Relaxed structures from a DFT study of the aqueous cleavage of the Si-Si bond of SiH(SiH3)2-SiH3 (a cluster model of silicon) by NH3; 3 further explicit waters

They can include metastable forms and fragments. Learned potentials proposed many of the starting structures.

The reactants' complex (19 H, 1 N, 3 O and 4 Si atoms, singlet), relaxed in B3LYP-D4 in a continuum of water:
27
pbc="F F F"
Si -2.357 -1.362 -0.345
Si -1.23 0.592 0.298
Si -2.684 2.426 0.13
Si -0.502 0.383 2.519
N 2.832 0.256 0.763
O 0.796 -1.582 -2.417
O 1.66 -2.121 0.097
O 2.008 0.885 -2.764
H -2.727 -1.32 -1.784
H -1.526 -2.569 -0.099
H -3.605 -1.486 0.455
H -0.059 0.82 -0.591
H -3.865 2.211 1.009
H -2.008 3.681 0.553
H -3.165 2.6 -1.267
H 0.396 1.508 2.892
H -1.677 0.397 3.43
H 0.232 -0.894 2.723
H 0.946 -2.297 0.728
H 2.31 1.054 0.391
H 2.956 0.425 1.764
H 1.572 0.006 -2.652
H 1.168 -2.264 -2.996
H 2.068 -1.244 0.389
H 1.08 -1.837 -1.5
H 1.618 1.434 -2.067
H 3.764 0.296 0.343

The products' complex (19 H, 1 N, 3 O and 4 Si atoms, singlet), relaxed in B3LYP-D4 in a continuum of water:
27
pbc="F F F"
Si -0.771 -0.377 -1.738
Si -1.862 -0.059 0.319
Si -1.818 2.172 1.05
Si 1.554 2.994 -1.354
N -1.054 -1.035 1.527
O -0.35 -3.776 0.316
O 1.679 -0.456 1.521
O 2.098 -2.576 -0.163
H -1.405 0.48 -2.774
H -0.881 -1.795 -2.175
H 0.671 -0.03 -1.657
H -3.297 -0.425 0.106
H -2.424 3.066 0.029
H -2.597 2.311 2.312
H -0.428 2.626 1.317
H 2.278 2.582 -2.581
H 1.847 4.419 -1.058
H 0.096 2.826 -1.562
H 1.796 0.404 1.086
H -0.945 -2.029 1.291
H -1.413 -0.958 2.481
H 0.69 -0.587 1.57
H -0.176 -4.526 0.903
H 2.017 -1.762 0.397
H 1.994 2.156 -0.214
H 2.161 -2.249 -1.073
H 0.54 -3.395 0.123

An intermediate (19 H, 1 N, 3 O and 4 Si atoms, singlet), relaxed in B3LYP-D4 in a continuum of water:
27
pbc="F F F"
Si -0.971 -0.397 -1.947
Si -1.805 0.08 0.199
Si -1.936 2.318 0.904
Si 1.527 2.479 -0.966
N -0.749 -0.83 1.412
O -0.269 -3.389 0.368
O 1.928 -0.028 1.102
O 2.195 -2.399 -0.28
H -1.564 0.572 -2.9
H -1.409 -1.768 -2.322
H 0.507 -0.329 -1.988
H -3.13 -0.571 0.365
H -2.487 3.138 -0.202
H -2.871 2.38 2.06
H -0.611 2.827 1.326
H 2.152 2.512 -2.362
H 1.619 3.978 -0.682
H 0.07 2.476 -1.429
H 2.528 0.202 1.828
H -0.668 -1.846 1.155
H -1.108 -0.78 2.373
H 0.237 -0.469 1.425
H -0.155 -4.121 0.992
H 2.171 -1.529 0.189
H 1.899 0.793 0.498
H 2.251 -2.173 -1.221
H 0.649 -3.126 0.102
